Relaxed structures from a DFT study of interstitial H in amorphous In-Ga-Zn oxide (In:Ga:Zn = 1:1:2)

They can include metastable forms and reference structures, such as a clean host or a free molecule. Learned potentials proposed many of the starting structures, and made any amorphous part.

A periodic cell (Ga18HIn18O90Zn36, charge +1), relaxed in HSE06:
163
Lattice="12.7859 0 0 0 12.7859 0 0 0 12.7859" pbc="T T T"
O 12.251 4.48 0.014
O 11.049 7.513 0.02
Ga 12.696 8.372 0.156
Zn 11.102 11.453 0.281
O 12.633 10.199 0.442
O 2.885 5.566 0.498
In 4.864 10.135 0.469
In 11.534 2.226 0.61
Zn 8.509 3.111 0.588
Zn 7.269 7.618 0.705
O 6.933 9.625 0.678
O 9.704 10.201 0.74
O 4.935 12.252 0.707
In 10.445 5.524 0.894
O 6.661 2.601 0.976
O 7.995 12.579 0.988
In 0.947 5.345 1.202
O 1.49 12.704 1.223
O 2.873 10.151 1.308
O 11.216 0.274 1.371
Ga 8.15 10.837 1.441
Ga 1.229 10.912 1.376
In 4.535 6.414 1.506
O 0.777 7.477 1.507
Zn 6.397 0.684 1.581
O 10.121 3.444 1.601
O 8.929 6.98 1.62
Zn 10.076 8.549 1.618
O 0.308 2.521 2.015
H 2.143 7.453 2.318
O 11.844 5.552 2.428
O 6.196 7.331 2.499
Zn 4.243 11.991 2.547
O 4.717 4.692 2.629
Zn 6.276 3.57 2.864
O 4.947 10.062 2.927
In 1.495 1.052 2.985
O 2.886 7.401 2.997
Ga 10.992 0.362 3.142
O 1.616 4.681 3.082
Zn 7.895 6.282 3.148
O 0.925 10.371 3.143
O 3.248 2.151 3.216
Zn 12.328 7.23 3.157
O 11.137 8.697 3.231
O 8.036 10.314 3.24
Zn 12.449 3.812 3.275
O 7.931 4.409 3.288
O 5.71 0.264 3.385
In 2.946 9.519 3.353
Zn 9.577 3.48 3.497
Ga 3.303 3.937 3.457
O 9.571 1.406 3.647
In 6.426 8.862 3.875
Ga 12.11 10.061 3.94
O 10.803 11.445 3.933
O 2.897 12.446 3.911
O 12.489 0.882 4.133
Zn 2.003 6.116 4.408
Ga 4.366 1.237 4.532
O 5.577 2.737 4.585
O 11.103 3.896 4.628
Ga 9.157 10.837 4.564
O 8.02 7.481 4.729
O 0.262 6.676 4.948
Zn 6.321 11.845 4.868
O 3.142 4.726 5.2
Ga 8.948 1.165 5.314
O 3.045 9.716 5.393
O 8.268 12.265 5.495
Zn 11.501 5.5 5.556
O 6.612 10.02 5.6
O 5.046 7.447 5.729
O 12.542 9.631 5.682
Zn 3.066 11.63 5.731
Ga 12.22 1.127 5.909
O 8.13 2.662 5.945
O 4.886 12.592 5.874
O 3.334 1.79 6.041
Ga 6.365 3.192 6.144
Zn 6.946 6.652 6.102
Zn 9.322 8.104 6.109
O 9.681 10.034 6.137
Zn 4.517 5.629 6.23
O 10.432 1.371 6.479
O 6.351 4.952 6.632
Ga 3.78 8.531 6.566
O 10.93 7.169 6.684
In 0.291 7.905 6.654
O 0.568 2.261 6.813
O 12.743 12.461 6.848
In 2.537 3.438 6.909
Zn 9.545 3.424 6.913
O 2.317 7.523 7.094
In 11.661 10.784 7.116
O 10.969 4.551 7.262
Ga 6.514 9.341 7.308
Zn 8.553 11.333 7.33
O 7.695 7.884 7.492
O 2.653 11.945 7.645
In 4.343 0.75 7.663
O 1.074 4.738 7.702
O 5.769 2.44 7.772
O 3.805 4.928 7.947
O 4.798 9.233 7.94
Zn 1.31 0.688 7.991
In 12.402 3.396 8.284
O 10.252 11.574 8.382
O 7.987 0.324 8.545
In 10.028 0.859 8.541
O 0.3 9.927 8.511
O 7.3 10.481 8.505
O 2.822 1.991 8.626
In 11.002 6.168 8.597
In 2.192 6.136 8.702
O 0.059 7.179 8.738
O 9.167 2.802 8.79
Ga 1.745 11.03 9.015
O 11.816 1.573 9.218
In 7.165 2.132 9.247
Zn 5.288 4.765 9.151
O 5.179 12.422 9.218
Zn 7.797 7.295 9.344
Zn 4.565 10.49 9.452
Ga 6.953 11.936 9.679
O 9.414 6.214 9.831
Ga 12.577 8.705 9.817
O 1.085 12.55 9.821
O 11.557 4.393 9.945
O 6.224 6.272 9.886
O 10.806 9.002 10.112
O 2.811 10.042 10.07
Zn 10.104 10.81 10.229
Ga 3.154 2.575 10.315
O 3.214 6.719 10.377
Ga 12.389 0.472 10.6
O 7.322 3.708 10.602
O 1.917 3.936 10.567
In 9.579 3.853 10.599
O 4.601 3.702 10.769
O 8.363 11.499 10.893
O 6.679 1.02 11.068
O 5.654 10.762 11.112
Zn 0.158 3.772 11.201
Zn 5.125 7.195 11.163
O 7.949 8.081 11.229
Zn 2.683 8.492 11.246
O 11.121 12.145 11.231
Zn 9.853 7.714 11.262
O 0.75 8.297 11.309
O 3.429 1.231 11.528
Zn 3.207 5.088 11.508
Zn 7.279 5.496 11.482
Zn 7.408 9.885 11.521
Zn 4.968 12.748 11.527
O 0.174 1.74 11.841
Zn 6.006 2.819 11.909
Zn 8.514 0.431 11.997
O 9.65 2.092 11.957
O 8.965 4.894 12.328
O 4.235 8.336 12.427
Zn 1.866 0.904 12.476
O 6.013 6.242 12.742

A periodic cell (Ga18HIn18O90Zn36, charge +1), relaxed in r2SCAN:
163
Lattice="12.7859 0 0 0 12.7859 0 0 0 12.7859" pbc="T T T"
O 11.047 7.561 0.05
O 3.576 8.262 0.149
Ga 12.673 8.445 0.158
In 4.779 10.083 0.285
Zn 11.065 11.466 0.277
O 12.684 10.29 0.419
O 4.962 12.179 0.402
O 2.938 5.447 0.511
In 11.528 2.281 0.582
Zn 8.493 3.155 0.618
O 6.834 9.635 0.66
O 9.661 10.197 0.7
Zn 7.252 7.627 0.752
H 2.808 8.288 0.752
In 10.456 5.563 0.907
O 6.647 2.591 0.958
O 7.956 12.571 0.989
In 0.992 5.463 1.169
O 1.525 12.742 1.229
O 11.205 0.299 1.332
O 0.879 7.611 1.44
Ga 8.091 10.814 1.43
Zn 6.316 0.651 1.507
Ga 1.249 10.956 1.452
O 10.126 3.493 1.598
In 4.473 6.436 1.626
O 8.925 6.992 1.643
O 3.035 10.419 1.551
Zn 10.052 8.573 1.652
O 0.299 2.535 1.995
O 11.916 5.639 2.4
O 6.263 7.269 2.511
Zn 4.079 11.899 2.471
O 4.777 4.639 2.63
Zn 6.292 3.484 2.889
In 1.463 1.09 3.01
Ga 10.951 0.356 3.107
O 1.642 4.707 3.052
Zn 7.928 6.205 3.149
Zn 12.49 7.314 3.119
O 5.533 0.179 3.232
O 3.237 2.153 3.212
Zn 12.523 3.886 3.237
O 3.227 7.347 3.194
O 11.166 8.682 3.216
O 8.011 10.207 3.201
O 0.944 10.327 3.171
O 7.949 4.335 3.296
Ga 3.313 3.939 3.427
O 4.977 10.139 3.415
Zn 9.633 3.474 3.508
In 2.96 9.365 3.475
O 9.545 1.422 3.623
O 10.763 11.427 3.876
In 6.391 8.669 4.023
Ga 12.095 10.067 3.95
O 2.84 12.488 3.991
O 12.451 0.836 4.115
Zn 2.133 6.199 4.308
Ga 4.313 1.154 4.51
Ga 9.104 10.805 4.518
O 5.615 2.6 4.574
O 11.173 3.921 4.584
Zn 6.02 11.523 4.669
O 8.06 7.321 4.79
O 0.363 6.698 4.909
O 3.175 4.699 5.188
Ga 8.894 1.126 5.281
O 8.231 12.228 5.438
Zn 11.586 5.524 5.509
O 2.9 9.655 5.54
O 12.557 9.633 5.682
O 6.779 9.936 5.663
O 5.154 7.436 5.795
Zn 2.996 11.589 5.754
Ga 12.204 1.077 5.892
O 4.875 12.475 5.892
O 8.097 2.616 5.983
O 3.377 1.744 6.065
Zn 9.388 8.06 6.068
O 9.705 9.995 6.084
Ga 6.31 3.084 6.166
Zn 4.502 5.628 6.235
Zn 7.049 6.487 6.201
O 10.412 1.355 6.437
In 0.406 7.911 6.635
Ga 3.796 8.473 6.607
O 6.316 4.845 6.749
O 11.018 7.171 6.653
O 0.577 2.215 6.771
In 2.524 3.415 6.854
Zn 9.529 3.417 6.873
O 12.725 12.431 6.878
In 11.615 10.747 7.118
O 10.955 4.533 7.197
O 2.385 7.434 7.178
Zn 8.504 11.275 7.197
Ga 6.564 9.227 7.337
O 7.794 7.809 7.51
O 1.039 4.724 7.635
In 4.314 0.658 7.697
O 2.66 11.949 7.711
O 5.728 2.309 7.795
Zn 1.255 0.689 8.037
O 3.801 4.882 7.955
O 4.839 9.167 7.96
In 12.38 3.361 8.231
O 10.163 11.541 8.37
O 7.943 0.365 8.49
In 10.012 0.843 8.494
In 11.067 6.14 8.547
O 0.306 9.929 8.508
O 7.332 10.443 8.492
O 2.793 1.984 8.645
O 0.106 7.17 8.749
O 9.196 2.814 8.79
In 2.177 6.018 8.791
Zn 5.375 4.82 9.052
Ga 1.72 11.041 9.073
O 11.827 1.524 9.158
In 7.19 2.216 9.249
Zn 7.917 7.236 9.347
Zn 4.56 10.3 9.503
O 5.171 12.218 9.515
Ga 7.029 11.947 9.558
O 9.51 6.172 9.843
O 6.285 6.306 9.805
Ga 12.531 8.703 9.784
O 11.591 4.375 9.911
O 1.053 12.55 9.883
O 10.758 9.018 10.078
O 2.775 10.089 10.181
Zn 10.017 10.81 10.227
Ga 3.135 2.746 10.264
O 3.352 6.821 10.359
O 1.96 4.202 10.457
Ga 12.332 0.487 10.613
O 7.328 3.827 10.577
In 9.572 3.935 10.606
O 4.646 3.785 10.722
Zn 5.229 7.488 10.925
O 8.192 11.432 10.933
O 6.684 1.126 11.06
Zn 2.59 8.435 11.14
O 5.415 9.458 11.089
Zn 0.224 3.888 11.175
O 10.996 12.191 11.216
Zn 9.924 7.682 11.271
O 8.028 7.95 11.283
O 0.676 8.286 11.287
Zn 4.894 0.238 11.435
O 3.351 1.438 11.539
Zn 3.423 5.211 11.529
Zn 7.223 5.632 11.528
Zn 7.389 9.733 11.484
O 0.155 1.81 11.789
Zn 6.04 2.934 11.901
Zn 8.469 0.479 12.025
O 9.612 2.132 11.963
O 8.901 4.947 12.37
Zn 1.817 0.983 12.486
O 5.831 6.515 12.626
O 12.262 4.529 12.776

A periodic cell (Ga18HIn18O90Zn36, charge +1), relaxed in HSE06:
163
Lattice="12.7859 0 0 0 12.7859 0 0 0 12.7859" pbc="T T T"
O 12.292 4.553 0.005
O 11.048 7.561 0.041
O 3.577 8.299 0.108
Ga 12.672 8.443 0.144
In 4.784 10.089 0.279
Zn 11.083 11.455 0.28
O 12.703 10.28 0.434
O 4.955 12.166 0.393
O 2.945 5.477 0.523
In 11.521 2.258 0.593
Zn 8.499 3.168 0.611
H 2.827 8.297 0.727
O 6.832 9.638 0.663
O 9.667 10.196 0.709
Zn 7.249 7.63 0.77
In 10.474 5.564 0.894
O 6.653 2.591 0.962
O 7.944 12.561 0.985
In 1.002 5.481 1.175
O 11.208 0.289 1.344
O 1.544 12.725 1.251
O 0.869 7.607 1.424
Ga 8.098 10.812 1.426
Zn 6.312 0.647 1.511
Ga 1.262 10.938 1.473
O 10.145 3.494 1.58
In 4.486 6.418 1.645
O 8.932 6.986 1.635
O 3.049 10.406 1.566
Zn 10.06 8.568 1.654
O 0.282 2.506 2.004
O 11.911 5.646 2.393
O 6.258 7.273 2.523
Zn 4.064 11.908 2.471
O 4.762 4.631 2.648
Zn 6.287 3.484 2.897
In 1.462 1.084 3.016
O 1.638 4.703 3.041
Ga 10.975 0.352 3.119
Zn 7.94 6.207 3.148
Zn 12.488 7.316 3.108
O 5.517 0.18 3.231
O 3.217 2.153 3.231
Zn 12.509 3.89 3.213
O 3.219 7.343 3.177
O 11.179 8.691 3.217
O 8.035 10.213 3.2
O 0.958 10.302 3.184
O 7.954 4.335 3.257
Ga 3.299 3.933 3.438
O 4.991 10.13 3.417
Zn 9.629 3.463 3.489
In 2.989 9.352 3.475
O 9.567 1.411 3.627
O 10.787 11.425 3.884
In 6.428 8.692 4.001
Ga 12.11 10.061 3.964
O 2.836 12.497 3.999
O 12.465 0.837 4.132
Zn 2.127 6.192 4.299
Ga 4.305 1.155 4.518
Ga 9.124 10.815 4.516
O 5.615 2.587 4.58
O 11.162 3.926 4.568
Zn 5.991 11.519 4.668
O 8.056 7.33 4.781
O 0.36 6.697 4.905
O 3.152 4.692 5.195
Ga 8.914 1.129 5.281
O 8.266 12.231 5.442
Zn 11.569 5.519 5.497
O 2.922 9.655 5.525
O 6.779 9.939 5.65
O 12.551 9.625 5.702
O 5.133 7.426 5.803
Zn 2.994 11.587 5.758
Ga 12.214 1.088 5.904
O 4.868 12.485 5.895
O 8.113 2.618 5.965
O 3.381 1.758 6.08
Zn 9.381 8.066 6.068
O 9.721 9.994 6.075
Ga 6.326 3.072 6.162
Zn 4.512 5.602 6.222
Zn 7.021 6.511 6.189
O 10.423 1.362 6.444
O 11.001 7.146 6.643
In 0.382 7.892 6.624
Ga 3.789 8.47 6.604
O 6.32 4.838 6.694
O 0.579 2.22 6.796
In 2.535 3.416 6.877
Zn 9.532 3.412 6.889
O 12.73 12.436 6.874
In 11.632 10.761 7.124
O 10.973 4.521 7.204
O 2.361 7.457 7.181
Zn 8.527 11.262 7.187
Ga 6.555 9.235 7.321
O 7.777 7.817 7.501
In 4.321 0.667 7.692
O 1.061 4.704 7.682
O 2.664 11.958 7.715
O 5.758 2.29 7.79
O 4.836 9.178 7.943
Zn 1.277 0.696 8.031
O 3.808 4.891 7.958
In 12.382 3.361 8.247
O 10.174 11.557 8.356
O 7.958 0.378 8.522
In 10.008 0.853 8.486
In 11.063 6.128 8.537
O 0.292 9.956 8.526
O 7.331 10.452 8.463
O 2.824 1.986 8.654
O 0.079 7.181 8.727
O 9.181 2.817 8.793
In 2.191 6.037 8.77
Zn 5.341 4.831 9.108
Ga 1.713 11.057 9.074
O 11.802 1.536 9.171
In 7.187 2.214 9.265
Zn 7.909 7.227 9.333
Zn 4.559 10.298 9.497
Ga 7.033 11.938 9.54
O 5.183 12.216 9.507
O 9.51 6.172 9.816
O 6.276 6.316 9.818
Ga 12.514 8.708 9.77
O 11.576 4.367 9.916
O 1.045 12.569 9.87
O 10.748 9.024 10.072
O 2.773 10.102 10.165
Zn 10.019 10.822 10.215
Ga 3.128 2.734 10.285
O 3.327 6.816 10.355
O 1.951 4.172 10.486
Ga 12.324 0.489 10.607
O 7.324 3.828 10.582
In 9.565 3.925 10.603
O 4.63 3.782 10.744
O 8.179 11.422 10.921
Zn 5.221 7.482 10.96
O 6.662 1.14 11.065
Zn 2.573 8.45 11.12
O 5.411 9.459 11.089
Zn 0.206 3.885 11.186
O 11.019 12.171 11.217
Zn 9.921 7.682 11.258
O 8.026 7.941 11.272
O 0.66 8.299 11.269
Zn 4.881 0.231 11.426
Zn 3.379 5.208 11.533
Zn 7.244 5.655 11.526
Zn 7.38 9.72 11.484
O 3.336 1.425 11.55
O 0.134 1.794 11.806
Zn 6.036 2.937 11.909
Zn 8.433 0.482 12.023
O 9.6 2.129 11.957
O 8.929 4.952 12.353
Zn 1.8 0.983 12.508
O 5.839 6.511 12.649

A periodic cell (Ga18HIn18O90Zn36, charge -1), relaxed in r2SCAN:
163
Lattice="12.7859 0 0 0 12.7859 0 0 0 12.7859" pbc="T T T"
O 5.944 6.336 0.03
O 11.025 7.565 0.05
Ga 12.671 8.424 0.161
In 4.871 10.252 0.153
Zn 11.087 11.448 0.295
O 12.681 10.259 0.426
O 2.925 5.59 0.516
O 4.866 12.313 0.498
In 11.511 2.229 0.572
Zn 8.497 3.143 0.676
O 6.865 9.662 0.697
Zn 7.223 7.665 0.84
O 9.652 10.222 0.755
In 10.455 5.558 0.924
O 6.646 2.609 0.989
O 7.93 12.591 1.001
In 0.98 5.511 1.198
O 1.499 12.686 1.215
O 11.172 0.281 1.361
Ga 1.288 10.886 1.424
Zn 6.285 0.674 1.513
O 0.783 7.608 1.511
O 3.057 10.315 1.486
Ga 8.093 10.856 1.515
O 10.158 3.464 1.609
Zn 10.04 8.572 1.65
In 4.487 6.437 1.685
O 8.92 6.99 1.671
O 0.341 2.509 1.917
O 11.882 5.614 2.435
Zn 4.077 11.831 2.458
O 4.759 4.615 2.643
O 6.252 7.279 2.601
Zn 6.306 3.499 2.892
In 1.468 1.059 2.979
O 1.633 4.684 3.044
Ga 10.929 0.362 3.138
O 5.534 0.122 3.22
O 3.235 2.141 3.195
Zn 12.534 3.83 3.187
O 7.987 4.347 3.228
Zn 7.933 6.231 3.211
O 3.21 7.298 3.212
Zn 12.406 7.296 3.166
O 11.118 8.694 3.239
O 0.932 10.311 3.154
O 7.959 10.343 3.283
In 2.939 9.317 3.436
Zn 9.652 3.476 3.535
Ga 3.302 3.921 3.452
O 4.936 10.091 3.486
O 9.524 1.427 3.646
Ga 12.081 10.075 3.941
O 10.758 11.445 3.925
O 2.827 12.471 3.94
O 12.454 0.879 4.088
In 6.245 8.553 4.225
Zn 2.089 6.178 4.322
Ga 4.339 1.117 4.465
O 5.676 2.515 4.51
O 11.231 3.857 4.558
Ga 9.074 10.873 4.598
Zn 6.044 11.481 4.63
O 0.33 6.672 4.933
O 8.048 7.302 4.866
O 3.159 4.713 5.191
Ga 8.945 1.194 5.349
Zn 11.603 5.441 5.531
O 2.774 9.674 5.502
O 8.236 12.299 5.524
O 12.492 9.621 5.675
O 6.79 9.945 5.708
Zn 2.97 11.59 5.705
O 5.007 7.575 5.788
O 4.861 12.459 5.825
Ga 12.234 1.069 5.881
O 3.411 1.772 6.019
O 8.141 2.671 6.037
Ga 6.321 3.074 6.101
Zn 9.37 8.119 6.084
O 9.681 10.034 6.142
Zn 4.527 5.736 6.161
O 10.468 1.223 6.44
O 6.209 4.864 6.388
Zn 7.516 6.203 6.403
O 10.973 7.153 6.648
In 0.313 7.911 6.648
Ga 3.691 8.575 6.634
O 0.615 2.197 6.766
O 0.05 12.388 6.777
In 2.584 3.436 6.868
Zn 9.186 3.872 7.098
In 11.606 10.802 7.098
O 11.023 4.466 7.189
O 2.296 7.517 7.217
H 8.682 5.416 7.325
Zn 8.455 11.352 7.287
Ga 6.516 9.233 7.376
In 4.364 0.681 7.625
O 1.063 4.692 7.649
O 7.718 7.825 7.592
O 2.683 11.924 7.661
O 5.744 2.371 7.753
O 3.827 4.965 7.934
Zn 1.333 0.679 7.955
O 4.77 9.267 7.971
In 12.388 3.325 8.228
O 10.199 11.598 8.378
In 9.942 0.904 8.467
In 10.973 6.097 8.525
O 0.278 9.917 8.501
O 7.306 10.449 8.528
O 7.908 0.318 8.613
O 2.825 2.005 8.602
O 9.109 2.837 8.818
In 2.135 6.052 8.754
O 0.023 7.137 8.76
Ga 1.713 11.032 9.01
O 11.771 1.528 9.164
Zn 5.23 4.886 9.21
In 7.106 2.156 9.286
O 5.128 12.466 9.347
Zn 7.841 7.289 9.429
Zn 4.54 10.486 9.457
Ga 6.934 11.847 9.727
Ga 12.521 8.682 9.788
O 1.074 12.575 9.787
O 11.536 4.347 9.911
O 9.469 6.201 9.899
O 6.21 6.34 9.957
O 10.762 9.031 10.108
O 2.787 10.112 10.131
Zn 10.103 10.857 10.212
Ga 3.1 2.672 10.267
O 3.219 6.737 10.373
O 1.898 4.088 10.483
Ga 12.368 0.484 10.565
O 7.277 3.809 10.603
In 9.54 3.902 10.627
O 4.575 3.757 10.78
O 8.385 11.531 10.948
O 5.806 10.612 10.975
O 6.647 1.127 11.141
Zn 0.15 3.861 11.183
Zn 5.1 7.269 11.215
Zn 2.607 8.478 11.173
Zn 9.896 7.693 11.272
O 7.99 8.026 11.321
O 0.693 8.295 11.292
O 11.149 12.136 11.251
Zn 4.88 0.193 11.408
O 3.312 1.374 11.534
Zn 3.239 5.137 11.542
Zn 7.247 5.574 11.594
Zn 7.575 9.854 11.587
O 0.144 1.8 11.779
Zn 6.01 2.928 11.944
Zn 8.479 0.468 12.034
O 9.614 2.117 11.985
O 8.921 4.91 12.396
O 4.136 8.441 12.362
Zn 1.791 0.977 12.516
O 12.276 4.588 12.783

A periodic cell (Ga18HIn18O90Zn36, charge -1), relaxed in HSE06:
163
Lattice="12.7859 0 0 0 12.7859 0 0 0 12.7859" pbc="T T T"
O 5.949 6.342 0.043
O 11.024 7.581 0.039
Ga 12.673 8.426 0.143
In 4.875 10.248 0.168
Zn 11.098 11.43 0.299
O 12.7 10.255 0.435
O 2.943 5.607 0.52
O 4.858 12.293 0.512
In 11.487 2.174 0.587
Zn 8.502 3.167 0.679
O 6.865 9.667 0.694
O 9.652 10.22 0.768
In 10.484 5.566 0.901
Zn 7.219 7.672 0.858
O 6.652 2.6 0.988
O 7.921 12.583 0.992
In 1.002 5.543 1.2
O 1.52 12.676 1.236
O 11.174 0.252 1.388
Ga 1.293 10.877 1.446
Zn 6.285 0.662 1.52
O 0.778 7.617 1.497
O 3.06 10.304 1.498
Ga 8.098 10.858 1.517
O 10.188 3.468 1.587
In 4.498 6.409 1.707
O 8.927 6.99 1.66
Zn 10.05 8.569 1.654
O 0.311 2.485 1.921
O 11.878 5.631 2.427
Zn 4.045 11.856 2.446
O 6.244 7.274 2.612
O 4.746 4.602 2.663
Zn 6.304 3.494 2.898
In 1.46 1.064 2.981
O 1.628 4.684 3.027
O 5.513 0.12 3.218
Ga 10.949 0.352 3.163
O 3.215 2.141 3.211
Zn 12.512 3.846 3.155
O 7.993 4.344 3.178
Zn 7.946 6.232 3.203
O 3.201 7.294 3.198
Zn 12.407 7.304 3.156
O 11.127 8.704 3.244
O 0.939 10.29 3.167
O 7.968 10.383 3.287
In 2.956 9.308 3.435
Zn 9.651 3.467 3.511
Ga 3.283 3.916 3.46
O 4.944 10.063 3.481
O 9.546 1.42 3.655
O 2.813 12.483 3.941
Ga 12.089 10.073 3.956
O 10.777 11.444 3.951
O 12.468 0.881 4.108
In 6.229 8.53 4.241
Zn 2.079 6.173 4.313
Ga 4.335 1.117 4.468
O 5.685 2.497 4.512
O 11.216 3.877 4.541
Ga 9.082 10.885 4.607
Zn 6.009 11.457 4.61
O 0.325 6.675 4.932
O 8.042 7.297 4.863
O 3.131 4.706 5.196
Ga 8.965 1.2 5.356
Zn 11.578 5.445 5.525
O 2.798 9.68 5.488
O 8.273 12.309 5.545
O 12.488 9.618 5.693
O 6.781 9.934 5.697
Zn 2.964 11.595 5.703
O 4.978 7.565 5.772
O 4.852 12.466 5.817
Ga 12.246 1.081 5.897
O 3.424 1.79 6.029
O 8.156 2.678 6.024
Ga 6.335 3.063 6.095
Zn 4.53 5.717 6.136
Zn 9.358 8.122 6.089
O 9.685 10.033 6.144
O 6.213 4.855 6.332
O 10.482 1.251 6.449
Zn 7.505 6.204 6.402
O 10.96 7.138 6.647
In 0.287 7.899 6.639
Ga 3.687 8.578 6.629
O 0.615 2.206 6.793
O 0.042 12.396 6.786
In 2.594 3.437 6.89
Zn 9.2 3.867 7.105
In 11.612 10.812 7.101
O 11.04 4.469 7.206
O 2.274 7.542 7.209
H 8.69 5.423 7.326
Zn 8.473 11.354 7.295
Ga 6.519 9.247 7.372
In 4.376 0.69 7.61
O 7.7 7.828 7.588
O 5.773 2.366 7.749
O 1.089 4.67 7.709
O 2.676 11.936 7.657
O 3.833 4.979 7.923
Zn 1.35 0.689 7.958
O 4.775 9.258 7.961
In 12.389 3.329 8.249
O 10.211 11.617 8.368
In 9.948 0.917 8.459
In 10.973 6.095 8.528
O 0.263 9.939 8.51
O 7.296 10.468 8.518
O 7.929 0.336 8.627
O 2.854 2.005 8.606
In 2.153 6.081 8.722
O 0.007 7.15 8.742
O 9.106 2.84 8.827
Ga 1.702 11.046 8.999
O 11.757 1.541 9.182
Zn 5.194 4.885 9.241
In 7.112 2.159 9.29
O 5.14 12.469 9.303
Zn 7.835 7.274 9.421
Zn 4.543 10.502 9.436
Ga 6.939 11.869 9.716
Ga 12.512 8.69 9.777
O 1.065 12.586 9.782
O 11.527 4.336 9.924
O 9.475 6.207 9.886
O 6.209 6.318 9.969
O 10.761 9.039 10.102
O 2.787 10.117 10.09
Zn 10.107 10.87 10.201
Ga 3.104 2.638 10.286
O 3.2 6.713 10.367
O 1.894 4.019 10.541
Ga 12.36 0.483 10.564
O 7.291 3.782 10.632
In 9.542 3.888 10.635
O 4.57 3.735 10.788
O 8.383 11.529 10.934
O 5.784 10.677 10.984
O 6.636 1.108 11.12
Zn 2.608 8.487 11.134
Zn 0.132 3.847 11.211
Zn 5.104 7.256 11.229
Zn 9.883 7.711 11.262
O 7.979 8.048 11.291
O 0.691 8.315 11.275
O 11.163 12.123 11.257
Zn 4.882 0.144 11.403
O 3.312 1.329 11.535
Zn 3.201 5.116 11.545
Zn 7.251 5.566 11.601
Zn 7.545 9.869 11.576
O 0.12 1.777 11.806
Zn 6.007 2.898 11.945
Zn 8.46 0.464 12.028
O 9.614 2.11 11.992
O 4.141 8.479 12.309
O 8.946 4.918 12.386
Zn 1.782 0.969 12.526
O 12.316 4.668 12.779
